Relaxed crystal structures

RbF·H2O (Pnma), relaxed in r2SCAN+rVV10:
{"group": "Pnma", "cell": {"a": 7.872, "b": 4.134, "c": 8.216}, "sites": [["Rb", "4c", 0.2434, 0.25, 0.0501], ["O", "4c", 0.4901, 0.25, 0.7933], ["H", "8d", 0.031, 0.0608, 0.769], ["F", "4c", 0.3959, 0.25, 0.3635]]}

RbOH·2H2O (I4mm), relaxed in r2SCAN:
{"group": "I4mm", "cell": {"a": 4.788, "c": 7.656}, "sites": [["Rb", "2a", 0, 0, 0], ["O", "4b", 0.5, 0, 0.2361], ["H", "8d", 0.3313, 0, 0.3112], ["O", "2a", 0, 0, 0.3955], ["H", "2a", 0, 0, 0.5214]]}
